Relaxed structures from a DFT study of an adlayer of CHC on Ni/Si-terminated NiSi(111)

They can include metastable forms and reference structures, such as a clean host or a free molecule. Learned potentials proposed many of the starting structures, and made any amorphous part.

A slab (C16H8Ni42Si48), relaxed in rev-vdW-DF2 with the first 51 atoms held:
114
Lattice="12.2077 0 0 -3.6401 9.4845 0 0 0 25" pbc="T T F"
Si 10.925 0.632 6
Si 5.643 3.794 6
Si 0.36 6.955 6
Ni 10.224 2.833 6.214
Ni 4.942 5.995 6.214
Ni -0.341 9.156 6.214
Si 5.426 0.475 6.349
Si 0.144 3.637 6.349
Si 7.069 6.798 6.349
Si 1.746 1.488 6.425
Si 8.671 4.65 6.425
Si 3.389 7.811 6.425
Ni 3.874 2.291 6.56
Ni -1.409 5.453 6.56
Ni 5.516 8.614 6.56
Si 8.455 1.331 6.774
Si 3.172 4.492 6.774
Si -2.11 7.654 6.774
Ni 6.365 2.25 7.511
Ni 1.083 5.412 7.511
Ni 8.008 8.573 7.511
Ni -0.119 1.743 7.78
Ni 6.806 4.905 7.78
Ni 1.523 8.066 7.78
Si 9.998 2.662 8.517
Si 4.716 5.824 8.517
Si -0.567 8.985 8.517
Ni 2.372 1.702 8.731
Ni 9.297 4.863 8.731
Ni 4.015 8.025 8.731
Si 6.102 0.357 8.942
Si 4.499 2.505 8.866
Si 0.82 3.518 8.942
Si -0.783 5.667 8.866
Si 7.745 6.68 8.942
Si 6.142 8.828 8.866
Ni 8.229 1.16 9.077
Ni 2.947 4.321 9.077
Ni -2.336 7.483 9.077
Si 0.603 0.2 9.291
Si 7.528 3.361 9.291
Si 2.246 6.522 9.291
Ni 10.721 1.119 10.028
Ni 5.438 4.28 10.028
Ni 0.156 7.441 10.028
Ni 4.236 0.612 10.296
Ni -1.046 3.773 10.296
Ni 5.879 6.934 10.296
Si 2.147 1.531 11.033
Si 9.072 4.692 11.033
Si 3.789 7.854 11.033
Ni 1.39 3.717 11.23
Si 8.836 1.375 11.338
Ni 8.293 6.857 11.331
Ni 6.67 0.576 11.425
Si 3.561 4.425 11.433
Si -1.747 7.686 11.41
Si 6.852 8.721 11.449
Si 5.176 2.399 11.534
Ni 7.329 3.143 11.541
Si -0.181 5.574 11.481
Ni 1.984 6.286 11.554
Ni 0.392 0.034 11.668
Si -0.31 2.223 11.788
Si 1.297 8.515 11.76
Si 6.556 5.28 11.909
Ni 9.857 3.115 12.435
Ni 4.478 6.256 12.454
Ni -0.737 9.459 12.473
Ni 4.953 8.942 12.699
Ni -2.046 5.851 12.796
Ni 3.301 2.583 12.858
Si 0.996 3.653 13.539
Si 2.552 6.509 13.731
Si 7.858 6.534 13.694
Si 9.346 1.357 13.79
Ni 6.05 2.335 13.805
Ni 0.333 5.75 13.808
Ni 7.385 8.851 13.803
Si 3.028 9.32 13.838
Si 1.121 0.129 13.918
Ni 1.103 8.161 13.981
Ni -0.643 2.039 14.068
Si 4.18 0.897 14.154
Si -1.422 4.191 14.244
Si 5.615 7.494 14.197
Ni 6.097 5.053 14.279
C 2.197 2.787 14.614
Si -1.755 7.5 14.563
C 3.86 5.615 14.687
C 9.286 6.114 14.764
C 7.979 2.009 14.862
Si 3.695 3.753 14.884
C 1.222 1.716 14.974
C 6.939 1.104 15.187
C -0.139 7.181 15.235
C 10.696 0.875 15.303
C 5.423 3.406 15.319
Si 7.935 3.792 15.273
C 4.874 6.353 15.422
C 9.501 4.813 15.516
C 1.089 6.762 15.472
C 7.066 9.198 15.843
C 3.845 0.841 15.976
H 0.997 1.616 16.042
H 6.362 1.164 16.117
C 6.35 4.028 16.155
H 1.696 6.514 16.341
H 5.056 6.23 16.491
H 9.79 4.91 16.578
H 7.104 8.6 16.744
H 6.097 4.532 17.092
C 3.711 0.688 17.18
H 3.58 0.552 18.234

A slab (C16H8Ni42Si48), relaxed in rev-vdW-DF2 with the first 51 atoms held:
114
Lattice="12.2077 0 0 -3.6401 9.4845 0 0 0 25" pbc="T T F"
Si 10.925 0.632 6
Si 5.643 3.794 6
Si 0.36 6.955 6
Ni 10.224 2.833 6.214
Ni 4.942 5.995 6.214
Ni -0.341 9.156 6.214
Si 5.426 0.475 6.349
Si 0.144 3.637 6.349
Si 7.069 6.798 6.349
Si 1.746 1.488 6.425
Si 8.671 4.65 6.425
Si 3.389 7.811 6.425
Ni 3.874 2.291 6.56
Ni -1.409 5.453 6.56
Ni 5.516 8.614 6.56
Si 8.455 1.331 6.774
Si 3.172 4.492 6.774
Si -2.11 7.654 6.774
Ni 6.365 2.25 7.511
Ni 1.083 5.412 7.511
Ni 8.008 8.573 7.511
Ni -0.119 1.743 7.78
Ni 6.806 4.905 7.78
Ni 1.523 8.066 7.78
Si 9.998 2.662 8.517
Si 4.716 5.824 8.517
Si -0.567 8.985 8.517
Ni 2.372 1.702 8.731
Ni 9.297 4.863 8.731
Ni 4.015 8.025 8.731
Si 6.102 0.357 8.942
Si 4.499 2.505 8.866
Si 0.82 3.518 8.942
Si -0.783 5.667 8.866
Si 7.745 6.68 8.942
Si 6.142 8.828 8.866
Ni 8.229 1.16 9.077
Ni 2.947 4.321 9.077
Ni -2.336 7.483 9.077
Si 0.603 0.2 9.291
Si 7.528 3.361 9.291
Si 2.246 6.522 9.291
Ni 10.721 1.119 10.028
Ni 5.438 4.28 10.028
Ni 0.156 7.441 10.028
Ni 4.236 0.612 10.296
Ni -1.046 3.773 10.296
Ni 5.879 6.934 10.296
Si 2.147 1.531 11.033
Si 9.072 4.692 11.033
Si 3.789 7.854 11.033
Ni 1.414 3.723 11.258
Ni 8.281 6.887 11.313
Ni 6.668 0.586 11.361
Si 8.83 1.378 11.379
Si 3.58 4.48 11.417
Si -1.769 7.608 11.39
Si 6.805 8.731 11.443
Si 5.202 2.405 11.5
Si -0.162 5.549 11.501
Ni 7.33 3.175 11.559
Ni 1.991 6.31 11.602
Ni 0.394 0.023 11.662
Si -0.313 2.208 11.731
Si 6.554 5.326 11.809
Si 1.33 8.53 11.784
Ni -0.771 9.365 12.383
Ni 9.852 3.089 12.508
Ni 4.438 6.293 12.482
Ni 4.904 8.956 12.736
Ni 3.337 2.609 12.754
Ni -2.026 5.8 12.791
Si 0.998 3.353 13.597
Si 7.847 6.543 13.653
Ni 7.292 8.756 13.689
Ni 5.814 2.389 13.829
Ni 0.324 5.539 13.78
Si 9.135 1.36 13.907
Ni -0.657 1.795 13.872
Si 2.589 6.137 13.877
Si 2.992 9.325 13.884
Ni 6.182 5.042 13.973
Ni 1.132 8.071 13.966
Si 1.157 0.188 14.129
Si 3.995 0.816 14.138
Si 5.49 7.321 14.224
Si -1.7 7.468 14.519
C 2.385 2.675 14.602
Si -1.25 3.99 14.668
Si 3.532 4.084 14.667
C 9.294 6.116 14.664
C 7.695 2.115 14.855
C 10.397 0.687 15.042
C -0.076 7.047 15.133
C 6.707 1.165 15.21
C 2.449 1.288 15.166
C 5.232 3.815 15.191
Si 7.776 3.915 15.21
C 11.656 0.324 15.355
C 9.399 4.832 15.446
C 1.152 6.584 15.4
C 6.193 4.396 16.007
C 4.957 7.487 15.971
H 6.12 1.201 16.137
H 2.343 1.192 16.261
C -0.406 3.565 16.278
H 12.041 0.13 16.365
H 1.621 6.316 16.352
H 9.588 4.98 16.528
H 5.963 5.103 16.811
C 4.614 7.603 17.137
C 0.121 3.345 17.36
H 4.312 7.731 18.157
H 0.583 3.14 18.304

A slab (C18H9Ni42Si48), relaxed in rev-vdW-DF2 with the first 51 atoms held:
117
Lattice="12.2077 0 0 -3.6401 9.4845 0 0 0 25" pbc="T T F"
Si 10.925 0.632 6
Si 5.643 3.794 6
Si 0.36 6.955 6
Ni 10.224 2.833 6.214
Ni 4.942 5.995 6.214
Ni -0.341 9.156 6.214
Si 5.426 0.475 6.349
Si 0.144 3.637 6.349
Si 7.069 6.798 6.349
Si 1.746 1.488 6.425
Si 8.671 4.65 6.425
Si 3.389 7.811 6.425
Ni 3.874 2.291 6.56
Ni -1.409 5.453 6.56
Ni 5.516 8.614 6.56
Si 8.455 1.331 6.774
Si 3.172 4.492 6.774
Si -2.11 7.654 6.774
Ni 6.365 2.25 7.511
Ni 1.083 5.412 7.511
Ni 8.008 8.573 7.511
Ni -0.119 1.743 7.78
Ni 6.806 4.905 7.78
Ni 1.523 8.066 7.78
Si 9.998 2.662 8.517
Si 4.716 5.824 8.517
Si -0.567 8.985 8.517
Ni 2.372 1.702 8.731
Ni 9.297 4.863 8.731
Ni 4.015 8.025 8.731
Si 6.102 0.357 8.942
Si 4.499 2.505 8.866
Si 0.82 3.518 8.942
Si -0.783 5.667 8.866
Si 7.745 6.68 8.942
Si 6.142 8.828 8.866
Ni 8.229 1.16 9.077
Ni 2.947 4.321 9.077
Ni -2.336 7.483 9.077
Si 0.603 0.2 9.291
Si 7.528 3.361 9.291
Si 2.246 6.522 9.291
Ni 10.721 1.119 10.028
Ni 5.438 4.28 10.028
Ni 0.156 7.441 10.028
Ni 4.236 0.612 10.296
Ni -1.046 3.773 10.296
Ni 5.879 6.934 10.296
Si 2.147 1.531 11.033
Si 9.072 4.692 11.033
Si 3.789 7.854 11.033
Ni 1.427 3.736 11.262
Ni 8.311 6.884 11.332
Ni 6.637 0.553 11.446
Si 8.81 1.293 11.374
Si 3.573 4.492 11.4
Si -0.088 5.564 11.427
Si -1.729 7.691 11.423
Si 6.8 8.708 11.416
Ni 0.4 0.003 11.525
Si 5.167 2.394 11.514
Ni 7.336 3.118 11.524
Ni 2.011 6.34 11.582
Si -0.264 2.186 11.755
Si 1.175 8.554 11.829
Si 6.56 5.263 11.864
Ni 9.883 3.072 12.362
Ni 4.533 6.248 12.42
Ni -1.941 5.749 12.651
Ni -0.976 9.424 12.705
Ni 3.306 2.677 12.803
Ni 5.004 8.874 12.871
Ni 7.654 8.674 13.526
Si 1.072 3.568 13.634
Si 7.916 6.407 13.59
Ni 0.467 5.782 13.75
Si 2.7 6.848 13.704
Si 9.35 1.364 13.773
Ni 5.92 2.44 13.817
Si 2.964 9.382 13.79
Ni -0.692 2.031 13.975
Ni 0.951 8.278 14.075
Si -1.321 4.189 14.177
Ni 6.237 5.075 14.21
Si 3.931 1.006 14.288
Si 1.131 0.831 14.45
C 9.467 5.985 14.474
Si -1.754 7.549 14.482
C 4.114 5.985 14.577
C 2.466 3.058 14.716
C 7.926 2.062 14.757
Si 3.895 4.146 14.758
C 6.859 1.195 15.108
Si 5.893 8.362 15.083
C -3.143 8.739 15.112
Si 8.025 3.828 15.232
C 5.219 6.589 15.292
C -0.187 7.102 15.271
C 2.554 1.721 15.423
C 5.471 3.554 15.363
C 9.625 4.803 15.417
C 1.064 6.753 15.475
C 7.814 8.163 15.463
C -0.677 2.055 15.84
H 7.892 7.128 15.845
H 6.346 1.226 16.076
C 6.469 4.129 16.14
H 5.349 6.271 16.336
H 1.715 6.529 16.318
H 2.513 1.716 16.521
H 9.92 5.009 16.459
C 5.255 9.185 16.601
C -0.61 2.153 17.062
H 6.273 4.701 17.052
C 8.52 0.069 17.701
H -0.581 2.187 18.132
H 8.193 0.426 18.657

A slab (C18H9Ni42Si48), relaxed in rev-vdW-DF2 with the first 51 atoms held:
117
Lattice="12.2077 0 0 -3.6401 9.4845 0 0 0 25" pbc="T T F"
Si 10.925 0.632 6
Si 5.643 3.794 6
Si 0.36 6.955 6
Ni 10.224 2.833 6.214
Ni 4.942 5.995 6.214
Ni -0.341 9.156 6.214
Si 5.426 0.475 6.349
Si 0.144 3.637 6.349
Si 7.069 6.798 6.349
Si 1.746 1.488 6.425
Si 8.671 4.65 6.425
Si 3.389 7.811 6.425
Ni 3.874 2.291 6.56
Ni -1.409 5.453 6.56
Ni 5.516 8.614 6.56
Si 8.455 1.331 6.774
Si 3.172 4.492 6.774
Si -2.11 7.654 6.774
Ni 6.365 2.25 7.511
Ni 1.083 5.412 7.511
Ni 8.008 8.573 7.511
Ni -0.119 1.743 7.78
Ni 6.806 4.905 7.78
Ni 1.523 8.066 7.78
Si 9.998 2.662 8.517
Si 4.716 5.824 8.517
Si -0.567 8.985 8.517
Ni 2.372 1.702 8.731
Ni 9.297 4.863 8.731
Ni 4.015 8.025 8.731
Si 6.102 0.357 8.942
Si 4.499 2.505 8.866
Si 0.82 3.518 8.942
Si -0.783 5.667 8.866
Si 7.745 6.68 8.942
Si 6.142 8.828 8.866
Ni 8.229 1.16 9.077
Ni 2.947 4.321 9.077
Ni -2.336 7.483 9.077
Si 0.603 0.2 9.291
Si 7.528 3.361 9.291
Si 2.246 6.522 9.291
Ni 10.721 1.119 10.028
Ni 5.438 4.28 10.028
Ni 0.156 7.441 10.028
Ni 4.236 0.612 10.296
Ni -1.046 3.773 10.296
Ni 5.879 6.934 10.296
Si 2.147 1.531 11.033
Si 9.072 4.692 11.033
Si 3.789 7.854 11.033
Ni 1.419 3.721 11.195
Ni 8.282 6.879 11.344
Ni 6.674 0.57 11.411
Si 8.838 1.362 11.356
Si 3.564 4.449 11.415
Si -1.744 7.673 11.405
Si 6.821 8.72 11.422
Si 5.177 2.402 11.504
Ni 7.325 3.153 11.539
Si -0.198 5.552 11.51
Ni 1.951 6.297 11.54
Ni 0.397 0.039 11.631
Si -0.298 2.233 11.809
Si 1.299 8.521 11.754
Si 6.545 5.291 11.93
Ni 9.886 3.088 12.384
Ni 4.46 6.237 12.441
Ni -0.746 9.451 12.478
Ni 4.943 8.932 12.74
Ni 3.335 2.595 12.849
Ni -2.041 5.869 12.788
Si 0.989 3.663 13.461
Ni 7.492 8.867 13.644
Si 2.521 6.529 13.704
Si 7.786 6.573 13.701
Si 9.265 1.451 13.776
Ni 5.923 2.425 13.807
Ni 0.31 5.742 13.842
Si 3.007 9.344 13.82
Si 1.12 0.161 13.916
Ni 1.084 8.191 13.975
Ni -0.603 2.031 14.096
Si 4.122 0.907 14.186
Ni 6.084 5.095 14.276
Si -1.751 7.518 14.529
C 2.184 2.81 14.58
C 3.9 5.67 14.576
C 9.288 6.122 14.648
C 7.844 2.119 14.748
Si 5.527 7.962 14.656
Si 3.676 3.81 14.854
C 10.504 0.783 15.013
C 1.248 1.724 14.993
Si -1.03 4.117 14.983
C 6.854 1.179 15.133
Si 7.884 3.886 15.211
C -0.146 7.205 15.238
C 5.376 3.486 15.375
C 4.854 6.402 15.381
C 9.463 4.872 15.479
C 1.093 6.804 15.461
C 6.693 9.044 15.652
C 3.804 0.859 16.007
H 6.321 1.213 16.09
H 1.071 1.615 16.069
C 6.336 4.088 16.175
H 1.694 6.546 16.333
H 4.994 6.172 16.442
H 7.319 8.714 16.494
C -0.208 4.05 16.645
H 9.538 5.087 16.566
H 6.118 4.607 17.113
C 3.703 0.711 17.214
C 0.327 4.015 17.742
H 3.596 0.579 18.272
H 0.789 3.973 18.708

A slab (C18H9Ni42Si48), relaxed in rev-vdW-DF2 with the first 51 atoms held:
117
Lattice="12.2077 0 0 -3.6401 9.4845 0 0 0 25" pbc="T T F"
Si 10.925 0.632 6
Si 5.643 3.794 6
Si 0.36 6.955 6
Ni 10.224 2.833 6.214
Ni 4.942 5.995 6.214
Ni -0.341 9.156 6.214
Si 5.426 0.475 6.349
Si 0.144 3.637 6.349
Si 7.069 6.798 6.349
Si 1.746 1.488 6.425
Si 8.671 4.65 6.425
Si 3.389 7.811 6.425
Ni 3.874 2.291 6.56
Ni -1.409 5.453 6.56
Ni 5.516 8.614 6.56
Si 8.455 1.331 6.774
Si 3.172 4.492 6.774
Si -2.11 7.654 6.774
Ni 6.365 2.25 7.511
Ni 1.083 5.412 7.511
Ni 8.008 8.573 7.511
Ni -0.119 1.743 7.78
Ni 6.806 4.905 7.78
Ni 1.523 8.066 7.78
Si 9.998 2.662 8.517
Si 4.716 5.824 8.517
Si -0.567 8.985 8.517
Ni 2.372 1.702 8.731
Ni 9.297 4.863 8.731
Ni 4.015 8.025 8.731
Si 6.102 0.357 8.942
Si 4.499 2.505 8.866
Si 0.82 3.518 8.942
Si -0.783 5.667 8.866
Si 7.745 6.68 8.942
Si 6.142 8.828 8.866
Ni 8.229 1.16 9.077
Ni 2.947 4.321 9.077
Ni -2.336 7.483 9.077
Si 0.603 0.2 9.291
Si 7.528 3.361 9.291
Si 2.246 6.522 9.291
Ni 10.721 1.119 10.028
Ni 5.438 4.28 10.028
Ni 0.156 7.441 10.028
Ni 4.236 0.612 10.296
Ni -1.046 3.773 10.296
Ni 5.879 6.934 10.296
Si 2.147 1.531 11.033
Si 9.072 4.692 11.033
Si 3.789 7.854 11.033
Ni 1.407 3.728 11.269
Ni 6.65 0.557 11.448
Si 8.819 1.313 11.357
Si 3.567 4.461 11.399
Si -0.142 5.561 11.45
Ni 8.305 6.875 11.403
Si 6.84 8.707 11.408
Si 5.18 2.391 11.514
Ni 7.335 3.124 11.535
Si -1.732 7.679 11.451
Ni 1.986 6.307 11.555
Ni -3.235 9.479 11.595
Si -0.276 2.188 11.736
Si 1.248 8.53 11.795
Si 6.57 5.271 11.872
Ni 9.883 3.084 12.376
Ni 4.523 6.226 12.398
Ni -0.812 9.478 12.521
Ni 3.321 2.642 12.796
Ni -1.978 5.768 12.769
Ni 5.017 8.858 12.784
Si 9.382 1.329 13.741
Si 1.077 3.48 13.656
Si 7.94 6.326 13.7
Si 2.632 6.637 13.704
Ni 7.552 8.642 13.679
Ni 5.972 2.319 13.82
Ni 0.454 5.664 13.759
Si 3.017 9.274 13.778
Ni -0.652 1.919 13.953
Ni 1.019 8.203 14.039
Si 1.28 0.726 14.172
Si 3.988 0.917 14.247
Si -1.327 4.071 14.199
Ni 6.261 4.951 14.206
C 4.12 5.8 14.48
Si -1.602 7.301 14.526
C 2.461 2.951 14.736
Si 3.92 3.981 14.711
C 9.436 5.896 14.717
C 7.961 1.931 14.791
Si 5.645 8.194 14.835
C -2.868 8.637 14.947
C 6.896 1.058 15.122
C 5.159 6.439 15.245
C 2.571 1.578 15.344
Si 8.022 3.691 15.262
C -0.025 7.015 15.287
C 5.492 3.436 15.36
C 1.252 6.659 15.411
C 8.166 8.048 15.351
C 9.626 4.628 15.495
C -0.646 1.962 15.818
H 6.37 1.085 16.082
C 6.467 4.002 16.167
H 7.936 7.424 16.217
H 5.282 6.166 16.3
H 1.881 6.442 16.277
H 2.447 1.479 16.432
H 9.965 4.729 16.54
C 5.444 8.991 16.477
C -0.559 2.067 17.038
H 6.252 4.574 17.075
C 5.308 9.362 17.631
H -0.496 2.113 18.106
H 8.836 0.244 18.631

A slab (C20H10Ni42Si48), relaxed in rev-vdW-DF2 with the first 51 atoms held:
120
Lattice="12.2077 0 0 -3.6401 9.4845 0 0 0 25" pbc="T T F"
Si 10.925 0.632 6
Si 5.643 3.794 6
Si 0.36 6.955 6
Ni 10.224 2.833 6.214
Ni 4.942 5.995 6.214
Ni -0.341 9.156 6.214
Si 5.426 0.475 6.349
Si 0.144 3.637 6.349
Si 7.069 6.798 6.349
Si 1.746 1.488 6.425
Si 8.671 4.65 6.425
Si 3.389 7.811 6.425
Ni 3.874 2.291 6.56
Ni -1.409 5.453 6.56
Ni 5.516 8.614 6.56
Si 8.455 1.331 6.774
Si 3.172 4.492 6.774
Si -2.11 7.654 6.774
Ni 6.365 2.25 7.511
Ni 1.083 5.412 7.511
Ni 8.008 8.573 7.511
Ni -0.119 1.743 7.78
Ni 6.806 4.905 7.78
Ni 1.523 8.066 7.78
Si 9.998 2.662 8.517
Si 4.716 5.824 8.517
Si -0.567 8.985 8.517
Ni 2.372 1.702 8.731
Ni 9.297 4.863 8.731
Ni 4.015 8.025 8.731
Si 6.102 0.357 8.942
Si 4.499 2.505 8.866
Si 0.82 3.518 8.942
Si -0.783 5.667 8.866
Si 7.745 6.68 8.942
Si 6.142 8.828 8.866
Ni 8.229 1.16 9.077
Ni 2.947 4.321 9.077
Ni -2.336 7.483 9.077
Si 0.603 0.2 9.291
Si 7.528 3.361 9.291
Si 2.246 6.522 9.291
Ni 10.721 1.119 10.028
Ni 5.438 4.28 10.028
Ni 0.156 7.441 10.028
Ni 4.236 0.612 10.296
Ni -1.046 3.773 10.296
Ni 5.879 6.934 10.296
Si 2.147 1.531 11.033
Si 9.072 4.692 11.033
Si 3.789 7.854 11.033
Ni 1.412 3.721 11.272
Si 8.834 1.431 11.402
Si 3.585 4.478 11.416
Ni 8.325 6.894 11.387
Si 6.851 8.722 11.373
Ni 6.666 0.554 11.484
Si 5.2 2.379 11.493
Si -0.117 5.541 11.458
Si -1.724 7.631 11.467
Ni 0.413 0.01 11.603
Ni 7.316 3.189 11.599
Ni 2.035 6.275 11.583
Si 6.612 5.364 11.725
Si -0.406 2.198 11.824
Si 1.243 8.508 11.829
Ni 4.53 6.273 12.44
Ni -0.794 9.45 12.437
Ni 9.815 3.195 12.653
Ni -1.942 5.701 12.737
Ni 5.013 8.865 12.716
Ni 3.36 2.651 12.77
Si 1.115 3.275 13.516
Ni 7.576 8.636 13.57
Ni 0.535 5.545 13.737
Si 8.028 6.12 13.68
Si 9.467 1.202 13.776
Ni 6.009 2.154 13.777
Ni 6.09 4.779 13.798
Si 2.593 6.585 13.811
Si 3.017 9.192 13.853
Si 4.007 0.886 14.144
Ni -0.596 1.821 14.079
Ni 0.953 8.166 14.09
Si 1.266 0.351 14.152
C 9.313 4.761 14.246
C 4.982 6.271 14.368
Si 5.713 7.949 14.644
C 2.476 2.781 14.664
Si 7.94 3.602 14.664
Si -1.426 6.891 14.728
C 8.047 1.787 14.843
C -2.897 8.133 14.763
Si 3.8 3.983 14.88
C 3.755 5.848 15.121
C 8.075 7.43 15.05
C 6.952 0.973 15.194
C 5.491 3.437 15.194
Si -0.624 4.129 15.193
C 2.561 1.4 15.259
C 10.139 5.231 15.483
C 0.942 5.306 15.563
C 6.548 4.163 15.753
C -0.254 7.803 15.816
H 6.387 1.113 16.124
C 11.5 1.305 16.076
C -0.615 2.562 16.126
H 7.644 7.327 16.056
C 0.761 8.474 16.131
H 3.588 6.2 16.156
H 2.484 1.308 16.353
C 5.377 8.444 16.384
H 9.626 5.192 16.462
H 11.377 0.353 16.574
H 6.433 4.893 16.566
C 1.055 5.051 16.77
H 1.404 8.957 16.851
C 5.182 8.649 17.571
H 1.186 4.812 17.808
H 5.007 8.863 18.607

A slab (C20H10Ni42Si48), relaxed in rev-vdW-DF2 with the first 51 atoms held:
120
Lattice="12.2077 0 0 -3.6401 9.4845 0 0 0 25" pbc="T T F"
Si 10.925 0.632 6
Si 5.643 3.794 6
Si 0.36 6.955 6
Ni 10.224 2.833 6.214
Ni 4.942 5.995 6.214
Ni -0.341 9.156 6.214
Si 5.426 0.475 6.349
Si 0.144 3.637 6.349
Si 7.069 6.798 6.349
Si 1.746 1.488 6.425
Si 8.671 4.65 6.425
Si 3.389 7.811 6.425
Ni 3.874 2.291 6.56
Ni -1.409 5.453 6.56
Ni 5.516 8.614 6.56
Si 8.455 1.331 6.774
Si 3.172 4.492 6.774
Si -2.11 7.654 6.774
Ni 6.365 2.25 7.511
Ni 1.083 5.412 7.511
Ni 8.008 8.573 7.511
Ni -0.119 1.743 7.78
Ni 6.806 4.905 7.78
Ni 1.523 8.066 7.78
Si 9.998 2.662 8.517
Si 4.716 5.824 8.517
Si -0.567 8.985 8.517
Ni 2.372 1.702 8.731
Ni 9.297 4.863 8.731
Ni 4.015 8.025 8.731
Si 6.102 0.357 8.942
Si 4.499 2.505 8.866
Si 0.82 3.518 8.942
Si -0.783 5.667 8.866
Si 7.745 6.68 8.942
Si 6.142 8.828 8.866
Ni 8.229 1.16 9.077
Ni 2.947 4.321 9.077
Ni -2.336 7.483 9.077
Si 0.603 0.2 9.291
Si 7.528 3.361 9.291
Si 2.246 6.522 9.291
Ni 10.721 1.119 10.028
Ni 5.438 4.28 10.028
Ni 0.156 7.441 10.028
Ni 4.236 0.612 10.296
Ni -1.046 3.773 10.296
Ni 5.879 6.934 10.296
Si 2.147 1.531 11.033
Si 9.072 4.692 11.033
Si 3.789 7.854 11.033
Ni 1.391 3.741 11.331
Si 8.845 1.427 11.403
Si 3.572 4.449 11.426
Si -0.143 5.561 11.391
Ni 8.317 6.88 11.371
Si 6.875 8.721 11.376
Ni 6.681 0.556 11.465
Si 5.203 2.377 11.511
Ni 2.036 6.277 11.55
Si -1.748 7.626 11.459
Ni 7.32 3.183 11.592
Ni 0.418 0.027 11.658
Si 6.617 5.359 11.746
Si -0.365 2.222 11.817
Si 1.286 8.5 11.82
Ni 4.521 6.235 12.448
Ni -0.757 9.416 12.404
Ni 9.845 3.174 12.625
Ni -1.96 5.687 12.716
Ni 5.031 8.838 12.694
Ni 3.36 2.628 12.798
Ni 0.498 5.446 13.568
Ni 7.566 8.545 13.588
Si 1.088 3.281 13.67
Si 8.091 6.056 13.729
Si 9.519 1.164 13.757
Ni 6.054 2.117 13.768
Ni 6.144 4.753 13.824
Si 2.525 6.373 13.817
Si 3.054 9.144 13.859
Ni -0.52 1.658 13.982
Si 1.327 0.278 14.139
Si 4.057 0.819 14.115
Ni 1.036 8.078 14.059
C 9.478 4.698 14.292
C 4.922 6.183 14.381
Si 5.653 7.87 14.61
C 2.497 2.696 14.724
Si 8.041 3.59 14.697
Si -1.344 6.848 14.661
C 8.091 1.76 14.819
C -2.848 8.082 14.755
Si 3.828 3.879 14.953
C 8.153 7.377 15.08
C 6.998 0.949 15.182
C 5.55 3.388 15.193
C 3.716 5.733 15.155
C 2.614 1.29 15.258
C -1.916 5.222 15.505
Si -0.187 4.491 15.584
C -0.412 2.667 15.787
C 6.606 4.108 15.763
C -0.146 7.699 15.768
C 11.461 1.469 15.993
H 6.438 1.086 16.115
H 7.678 7.351 16.07
C 0.933 8.236 16.119
H 3.527 6.111 16.175
H 2.548 1.156 16.348
C 5.365 8.382 16.356
H 9.759 5.242 16.474
H 11.145 0.647 16.621
H 6.486 4.824 16.586
H 1.636 8.609 16.848
C 0.745 4.957 17.099
C 5.206 8.6 17.547
C 1.415 5.163 18.095
H 5.064 8.821 18.586
H 1.989 5.357 18.978
